Relaxed structures from a DFT study of V on Nb's site at the top of the slip by 1/2[1-11] on (110) in Nb (Im-3m)

They can include metastable forms and reference structures, such as a clean host or a free molecule. Learned potentials proposed many of the starting structures, and made any amorphous part.

A guest at one site (Nb107V, net moment 1.8 μB), relaxed in r2SCAN with the slip held:
108
Lattice="7.6295 -5.3949 0 1.9074 10.7897 0 -1.4305 0 21.1812" pbc="T T T"
Nb 5.751 -4.047 1.079
Nb 7.64 -1.373 1.079
Nb 1.896 -1.324 1.079
Nb 4.768 -1.348 1.08
V 0.954 1.35 1.081
Nb 3.786 1.35 1.079
Nb 6.675 1.349 1.08
Nb 2.85 4.03 1.081
Nb 5.722 4.046 1.08
Nb 8.594 4.061 1.081
Nb 1.907 6.743 1.079
Nb 4.769 6.743 1.08
Nb 3.815 -2.697 3.408
Nb 6.686 -2.704 3.402
Nb 0.008 0.013 3.395
Nb 2.85 0.008 3.403
Nb 5.722 0 3.407
Nb 1.899 2.684 3.396
Nb 4.769 2.697 3.417
Nb 7.635 2.704 3.418
Nb 0.953 5.394 3.417
Nb 3.81 5.388 3.418
Nb 6.677 5.395 3.417
Nb 2.861 8.093 3.417
Nb 5.727 -4.049 5.726
Nb 7.633 -1.352 5.726
Nb 1.903 -1.346 5.727
Nb 4.768 -1.349 5.734
Nb 0.953 1.349 5.729
Nb 6.676 1.348 5.731
Nb 3.81 1.352 5.726
Nb 2.861 4.046 5.736
Nb 5.723 4.046 5.736
Nb 8.584 4.047 5.736
Nb 1.908 6.743 5.735
Nb 4.769 6.743 5.731
Nb 3.815 -2.696 8.08
Nb 6.678 -2.699 8.077
Nb 0 -0.002 8.082
Nb 2.86 0.002 8.077
Nb 5.721 -0.002 8.079
Nb 1.908 2.701 8.081
Nb 4.769 2.697 8.08
Nb 7.63 2.698 8.081
Nb 0.951 5.396 8.079
Nb 3.815 5.394 8.081
Nb 6.675 5.394 8.08
Nb 2.863 8.091 8.079
Nb 5.245 -2.697 10.583
Nb 1.431 -0.001 10.584
Nb 4.29 -0.001 10.583
Nb 7.151 0.001 10.583
Nb 0.475 2.698 10.585
Nb 3.338 2.697 10.584
Nb 6.199 2.698 10.585
Nb 2.385 5.395 10.584
Nb 5.246 5.395 10.585
Nb 8.106 5.395 10.586
Nb 1.431 8.092 10.584
Nb 4.293 8.091 10.584
Nb 3.338 -1.348 12.934
Nb 6.198 -1.348 12.932
Nb -0.477 1.349 12.934
Nb 2.383 1.349 12.931
Nb 5.243 1.348 12.933
Nb 1.43 4.047 12.932
Nb 4.292 4.046 12.932
Nb 7.153 4.045 12.933
Nb 0.477 6.743 12.932
Nb 3.339 6.744 12.933
Nb 6.201 6.744 12.933
Nb 2.385 9.44 12.932
Nb 5.246 -2.698 15.255
Nb 1.43 -0.001 15.255
Nb 4.291 0.001 15.253
Nb 7.151 0 15.253
Nb 0.478 2.699 15.251
Nb 3.338 2.697 15.253
Nb 6.199 2.699 15.252
Nb 2.383 5.394 15.252
Nb 5.246 5.396 15.253
Nb 8.106 5.394 15.252
Nb 1.431 8.092 15.253
Nb 4.292 8.091 15.253
Nb 6.204 -1.351 17.606
Nb 3.339 -1.349 17.596
Nb -0.475 1.348 17.601
Nb 5.243 1.349 17.6
Nb 2.379 1.351 17.607
Nb 1.43 4.045 17.595
Nb 4.29 4.046 17.596
Nb 7.152 4.046 17.595
Nb 0.476 6.743 17.595
Nb 3.339 6.744 17.6
Nb 6.205 6.741 17.605
Nb 2.381 9.444 17.606
Nb 5.257 -2.705 19.946
Nb 1.42 0.006 19.948
Nb 4.291 0 19.943
Nb 7.152 -0.001 19.932
Nb 3.337 2.697 19.932
Nb 6.203 2.705 19.932
Nb 2.38 5.389 19.931
Nb 5.246 5.396 19.932
Nb 1.43 8.093 19.931
Nb 4.291 8.092 19.943
Nb 0.469 2.684 19.955
Nb 8.115 5.408 19.954

A guest at one site (Nb107V, net moment 1.4 μB), relaxed in r2SCAN with the slip held:
108
Lattice="7.6295 -5.3949 0 1.9074 10.7897 0 -1.4305 0 21.1812" pbc="T T T"
Nb 5.722 -4.045 1.08
Nb 1.912 -1.35 1.08
Nb 4.768 -1.349 1.081
Nb 7.627 -1.35 1.085
Nb 0.957 1.347 1.078
Nb 3.815 1.349 1.088
Nb 6.674 1.35 1.092
Nb 2.859 4.046 1.091
Nb 5.72 4.05 1.093
Nb 8.585 4.046 1.082
Nb 1.906 6.742 1.09
Nb 4.768 6.744 1.085
Nb 3.816 -2.699 3.428
Nb 6.682 -2.701 3.429
Nb 0.004 -0.002 3.419
Nb 2.864 0.002 3.431
Nb 5.725 -0.003 3.437
Nb 1.907 2.7 3.43
Nb 4.766 2.7 3.439
Nb 7.628 2.697 3.431
Nb 0.95 5.396 3.433
Nb 3.809 5.399 3.44
Nb 6.677 5.393 3.433
Nb 2.857 8.094 3.431
Nb 5.732 -4.051 5.749
Nb 1.904 -1.348 5.75
Nb 4.781 -1.354 5.758
Nb 7.637 -1.354 5.752
Nb 0.961 1.335 5.754
Nb 3.825 1.349 5.757
Nb 6.676 1.348 5.76
Nb 5.709 4.047 5.759
Nb 2.855 4.052 5.76
Nb 8.581 4.057 5.756
Nb 4.757 6.747 5.762
Nb 1.896 6.751 5.755
V 0.005 0 7.993
Nb 6.708 -2.798 8.087
Nb 3.817 -2.7 8.077
Nb 5.739 -0.053 8.108
Nb 2.846 0.001 8.07
Nb 1.912 2.684 8.098
Nb 4.766 2.698 8.102
Nb 7.623 2.712 8.099
Nb 0.951 5.396 8.111
Nb 3.793 5.45 8.11
Nb 6.694 5.392 8.07
Nb 2.832 8.194 8.088
Nb 1.393 0.001 10.499
Nb 8.149 5.39 10.496
Nb 5.245 -2.675 10.562
Nb 4.264 0.013 10.577
Nb 7.139 0.026 10.606
Nb 0.464 2.732 10.59
Nb 3.333 2.696 10.6
Nb 6.203 2.704 10.599
Nb 2.393 5.366 10.607
Nb 5.273 5.388 10.575
Nb 1.443 8.051 10.59
Nb 4.293 8.072 10.562
Nb 3.33 -1.35 12.916
Nb 6.188 -1.343 12.928
Nb -0.482 1.346 12.895
Nb 2.373 1.343 12.917
Nb 5.237 1.353 12.942
Nb 1.428 4.043 12.936
Nb 4.3 4.044 12.94
Nb 7.164 4.052 12.913
Nb 0.479 6.745 12.935
Nb 3.349 6.738 12.926
Nb 6.207 6.746 12.914
Nb 2.389 9.441 12.895
Nb 5.245 -2.698 15.233
Nb 1.428 0.003 15.228
Nb 4.284 0.004 15.243
Nb 0.476 2.698 15.24
Nb 5.253 5.392 15.242
Nb 8.11 5.392 15.226
Nb 1.432 8.091 15.239
Nb 4.29 8.093 15.233
Nb 7.148 0 15.254
Nb 3.338 2.698 15.257
Nb 6.2 2.698 15.255
Nb 2.388 5.393 15.254
Nb 3.335 -1.346 17.581
Nb 6.195 -1.347 17.591
Nb -0.476 1.349 17.579
Nb 2.381 1.353 17.59
Nb 5.243 1.351 17.601
Nb 1.428 4.048 17.596
Nb 4.292 4.047 17.601
Nb 7.156 4.041 17.589
Nb 0.479 6.741 17.595
Nb 3.341 6.742 17.59
Nb 6.203 6.741 17.581
Nb 2.386 9.439 17.578
Nb 5.246 -2.699 19.919
Nb 1.431 -0.001 19.92
Nb 4.288 0 19.931
Nb 7.148 0.001 19.934
Nb 0.475 2.698 19.928
Nb 3.336 2.7 19.938
Nb 6.199 2.698 19.936
Nb 2.384 5.397 19.935
Nb 5.249 5.395 19.928
Nb 8.111 5.392 19.918
Nb 1.432 8.091 19.925
Nb 4.294 8.092 19.92

A guest at one site (Nb107V, net moment 1.6 μB), relaxed in r2SCAN with the slip held:
108
Lattice="7.6295 -5.3949 0 1.9074 10.7897 0 -1.4305 0 21.1812" pbc="T T T"
Nb 5.727 -4.05 1.095
Nb 7.633 -1.352 1.094
Nb 1.905 -1.345 1.096
Nb 4.768 -1.349 1.084
Nb 0.955 1.349 1.09
Nb 6.675 1.348 1.087
Nb 3.809 1.352 1.094
Nb 2.86 4.046 1.083
Nb 5.721 4.046 1.085
Nb 8.584 4.046 1.083
Nb 1.907 6.743 1.083
Nb 4.769 6.744 1.087
Nb 3.814 -2.697 3.436
Nb 6.688 -2.708 3.444
Nb 2.849 0.01 3.445
Nb 5.722 -0.001 3.435
Nb 1.898 2.683 3.449
Nb 4.768 2.698 3.428
Nb 7.635 2.704 3.429
Nb 0.955 5.392 3.428
Nb 3.81 5.388 3.429
Nb 6.676 5.394 3.429
Nb 2.86 8.095 3.429
Nb 0.009 0.015 3.451
Nb 5.744 -4.047 5.742
Nb 7.642 -1.376 5.74
Nb 1.895 -1.322 5.74
Nb 4.768 -1.349 5.74
Nb 3.793 1.349 5.741
Nb 6.679 1.348 5.739
V 0.954 1.35 5.739
Nb 2.848 4.024 5.743
Nb 5.722 4.047 5.74
Nb 8.596 4.067 5.745
Nb 1.908 6.743 5.737
Nb 4.765 6.744 5.74
Nb 3.814 -2.693 8.069
Nb 6.691 -2.703 8.066
Nb 0.01 0.003 8.059
Nb 2.846 0.005 8.066
Nb 5.724 -0.003 8.068
Nb 1.898 2.694 8.06
Nb 4.769 2.696 8.08
Nb 7.633 2.701 8.078
Nb 0.955 5.394 8.08
Nb 3.81 5.391 8.078
Nb 6.675 5.397 8.081
Nb 2.86 8.093 8.08
Nb 5.245 -2.698 10.576
Nb 1.428 -0.004 10.57
Nb 4.293 0.002 10.574
Nb 7.149 0.004 10.578
Nb 0.478 2.7 10.57
Nb 3.336 2.696 10.577
Nb 6.198 2.699 10.581
Nb 2.385 5.393 10.583
Nb 5.247 5.394 10.581
Nb 8.108 5.397 10.578
Nb 1.43 8.093 10.582
Nb 4.295 8.089 10.578
Nb 3.338 -1.348 12.925
Nb 6.198 -1.348 12.926
Nb -0.476 1.349 12.925
Nb 2.382 1.348 12.925
Nb 5.243 1.349 12.925
Nb 1.43 4.046 12.924
Nb 4.292 4.047 12.928
Nb 7.154 4.045 12.928
Nb 0.477 6.742 12.926
Nb 3.339 6.744 12.926
Nb 6.202 6.745 12.926
Nb 2.385 9.44 12.926
Nb 5.246 -2.697 15.245
Nb 1.431 -0.001 15.245
Nb 4.29 -0.001 15.245
Nb 7.151 0.001 15.245
Nb 0.476 2.698 15.245
Nb 3.338 2.698 15.245
Nb 6.198 2.698 15.246
Nb 2.384 5.395 15.245
Nb 5.247 5.395 15.247
Nb 8.108 5.394 15.246
Nb 1.431 8.091 15.247
Nb 4.293 8.092 15.246
Nb 3.338 -1.349 17.594
Nb 6.199 -1.349 17.591
Nb -0.477 1.348 17.593
Nb 2.383 1.35 17.591
Nb 5.244 1.348 17.593
Nb 1.43 4.048 17.591
Nb 4.291 4.046 17.592
Nb 7.154 4.045 17.593
Nb 0.477 6.743 17.591
Nb 3.339 6.745 17.594
Nb 6.2 6.743 17.593
Nb 2.385 9.44 17.593
Nb 5.247 -2.699 19.934
Nb 1.43 0.001 19.933
Nb 4.291 0.001 19.931
Nb 7.151 -0.001 19.931
Nb 0.477 2.699 19.929
Nb 3.337 2.698 19.93
Nb 6.199 2.697 19.931
Nb 2.384 5.395 19.93
Nb 5.246 5.396 19.932
Nb 8.106 5.393 19.93
Nb 1.43 8.093 19.932
Nb 4.293 8.092 19.933

A guest at one site (Nb107V, net moment 1.7 μB), relaxed in r2SCAN with the slip held:
108
Lattice="7.6295 -5.3949 0 1.9074 10.7897 0 -1.4305 0 21.1812" pbc="T T T"
Nb 5.735 -4.055 1.099
Nb 1.896 -1.342 1.1
Nb 4.769 -1.35 1.095
Nb 7.63 -1.349 1.086
Nb 0.945 1.333 1.108
Nb 3.815 1.348 1.086
Nb 6.68 1.357 1.086
Nb 2.855 4.04 1.085
Nb 5.721 4.047 1.086
Nb 8.592 4.061 1.108
Nb 1.907 6.746 1.086
Nb 4.769 6.744 1.095
Nb 3.815 -2.698 3.423
Nb 6.688 -2.725 3.422
V -0.001 -0.001 3.423
Nb 2.834 0.002 3.421
Nb 5.722 -0.001 3.423
Nb 1.897 2.682 3.423
Nb 4.769 2.697 3.424
Nb 7.64 2.714 3.424
Nb 0.953 5.395 3.423
Nb 3.814 5.396 3.422
Nb 6.704 5.393 3.422
Nb 2.849 8.121 3.422
Nb 5.736 -4.053 5.719
Nb 4.771 -1.35 5.724
Nb 7.631 -1.351 5.734
Nb 1.894 -1.342 5.721
Nb 0.947 1.334 5.713
Nb 3.815 1.348 5.734
Nb 6.681 1.355 5.734
Nb 2.855 4.04 5.734
Nb 5.722 4.047 5.734
Nb 8.59 4.061 5.714
Nb 1.906 6.746 5.734
Nb 4.767 6.745 5.724
Nb 3.814 -2.697 8.078
Nb 6.681 -2.7 8.072
Nb 0 0 8.075
Nb 2.857 0.001 8.07
Nb 5.723 -0.003 8.077
Nb 1.909 2.697 8.082
Nb 4.769 2.698 8.08
Nb 7.629 2.699 8.082
Nb 0.954 5.395 8.082
Nb 3.815 5.397 8.076
Nb 6.68 5.394 8.069
Nb 2.854 8.094 8.072
Nb 5.246 -2.697 10.579
Nb 1.43 0 10.581
Nb 4.29 0 10.579
Nb 7.151 -0.001 10.583
Nb 0.476 2.698 10.581
Nb 3.338 2.699 10.583
Nb 6.2 2.696 10.582
Nb 2.385 5.396 10.583
Nb 5.247 5.394 10.579
Nb 8.106 5.395 10.58
Nb 1.432 8.092 10.582
Nb 4.292 8.092 10.578
Nb 3.337 -1.349 12.929
Nb 6.197 -1.348 12.929
Nb -0.478 1.349 12.93
Nb 2.384 1.348 12.929
Nb 5.245 1.349 12.93
Nb 1.431 4.046 12.93
Nb 4.292 4.047 12.93
Nb 7.154 4.046 12.93
Nb 0.478 6.743 12.93
Nb 3.34 6.744 12.929
Nb 6.199 6.744 12.929
Nb 2.385 9.441 12.928
Nb 5.245 -2.697 15.249
Nb 1.429 0.001 15.248
Nb 4.289 0 15.25
Nb 7.152 0 15.249
Nb 0.476 2.699 15.249
Nb 3.338 2.698 15.248
Nb 6.2 2.697 15.25
Nb 5.247 5.394 15.249
Nb 8.107 5.395 15.249
Nb 1.431 8.091 15.248
Nb 2.385 5.395 15.25
Nb 4.292 8.092 15.25
Nb 3.337 -1.348 17.596
Nb 6.197 -1.349 17.597
Nb -0.476 1.35 17.594
Nb 2.384 1.347 17.597
Nb 5.246 1.35 17.597
Nb 1.429 4.045 17.597
Nb 4.292 4.048 17.597
Nb 7.153 4.046 17.596
Nb 0.478 6.744 17.597
Nb 3.338 6.742 17.597
Nb 6.199 6.744 17.598
Nb 2.384 9.441 17.598
Nb 5.25 -2.701 19.94
Nb 1.426 0.002 19.941
Nb 4.291 0 19.935
Nb 7.151 0 19.931
Nb 0.477 2.696 19.93
Nb 3.337 2.698 19.93
Nb 6.198 2.699 19.93
Nb 2.385 5.395 19.935
Nb 5.251 5.392 19.94
Nb 8.108 5.395 19.935
Nb 1.427 8.095 19.941
Nb 4.292 8.092 19.931

A guest at one site (Nb107V, net moment 1.9 μB), relaxed in r2SCAN with the slip held:
108
Lattice="7.6295 -5.3949 0 1.9074 10.7897 0 -1.4305 0 21.1812" pbc="T T T"
Nb 5.723 -4.045 1.065
Nb 1.915 -1.335 1.052
Nb 4.757 -1.341 1.059
Nb 7.63 -1.349 1.063
Nb 0.966 1.342 1.057
Nb 3.807 1.335 1.053
Nb 6.676 1.348 1.074
Nb 2.861 4.045 1.074
Nb 5.717 4.038 1.074
Nb 8.582 4.046 1.074
Nb 4.768 6.744 1.075
Nb 1.912 6.75 1.074
Nb 3.81 -2.695 3.409
Nb 6.676 -2.697 3.419
Nb 0.004 -0.002 3.409
Nb 2.861 0 3.414
Nb 5.717 0.002 3.409
Nb 1.911 2.695 3.409
Nb 4.769 2.696 3.42
Nb 7.63 2.697 3.419
Nb 0.953 5.395 3.414
Nb 3.815 5.395 3.418
Nb 6.677 5.395 3.414
Nb 2.861 8.094 3.419
Nb 5.722 -4.047 5.735
Nb 1.907 -1.349 5.736
Nb 4.768 -1.349 5.732
Nb 7.629 -1.348 5.734
Nb 0.954 1.349 5.732
Nb 3.815 1.349 5.736
Nb 6.675 1.347 5.734
Nb 2.861 4.046 5.734
Nb 5.722 4.045 5.734
Nb 8.583 4.047 5.735
Nb 1.908 6.745 5.735
Nb 4.77 6.744 5.735
Nb 3.815 -2.697 8.084
Nb 6.675 -2.698 8.082
Nb 0.002 0 8.084
Nb 2.861 0.001 8.083
Nb 5.721 0 8.083
Nb 1.907 2.699 8.083
Nb 4.768 2.697 8.083
Nb 7.629 2.697 8.084
Nb 0.953 5.394 8.082
Nb 3.816 5.394 8.084
Nb 6.678 5.395 8.084
Nb 2.861 8.092 8.084
Nb 5.246 -2.697 10.589
Nb 1.431 -0.001 10.588
Nb 4.29 0 10.587
Nb 7.151 0 10.587
Nb 0.477 2.697 10.586
Nb 3.338 2.698 10.587
Nb 6.199 2.698 10.587
Nb 2.383 5.395 10.587
Nb 5.246 5.396 10.589
Nb 8.108 5.395 10.588
Nb 1.431 8.092 10.588
Nb 4.292 8.091 10.588
Nb 3.338 -1.349 12.939
Nb 6.199 -1.347 12.935
Nb -0.476 1.349 12.939
Nb 2.385 1.349 12.935
Nb 5.245 1.348 12.936
Nb 1.429 4.045 12.936
Nb 4.291 4.045 12.936
Nb 7.153 4.047 12.937
Nb 0.477 6.744 12.937
Nb 3.338 6.744 12.937
Nb 6.199 6.743 12.937
Nb 2.384 9.441 12.935
Nb 5.245 -2.697 15.252
Nb 1.431 0 15.257
Nb 4.287 0.002 15.262
Nb 7.152 0 15.256
Nb 0.481 2.695 15.262
Nb 3.338 2.696 15.252
Nb 6.198 2.698 15.252
Nb 2.384 5.395 15.253
Nb 5.246 5.395 15.256
Nb 8.111 5.392 15.262
Nb 1.43 8.094 15.251
Nb 4.288 8.095 15.262
Nb 3.326 -1.342 17.614
Nb 6.199 -1.35 17.606
Nb -0.466 1.341 17.612
Nb 2.377 1.335 17.618
Nb 5.246 1.349 17.597
Nb 1.431 4.045 17.596
Nb 4.287 4.04 17.597
Nb 7.152 4.047 17.597
Nb 3.338 6.744 17.597
Nb 6.199 6.744 17.607
Nb 0.482 6.751 17.597
Nb 2.392 9.454 17.618
Nb 5.245 -2.697 19.926
V 1.431 0 19.926
Nb 4.265 0.001 19.925
Nb 7.152 -0.003 19.926
Nb 0.49 2.673 19.926
Nb 3.328 2.681 19.926
Nb 6.199 2.697 19.926
Nb 2.384 5.395 19.926
Nb 5.246 5.398 19.927
Nb 8.133 5.394 19.927
Nb 1.44 8.108 19.926
Nb 4.279 8.117 19.926
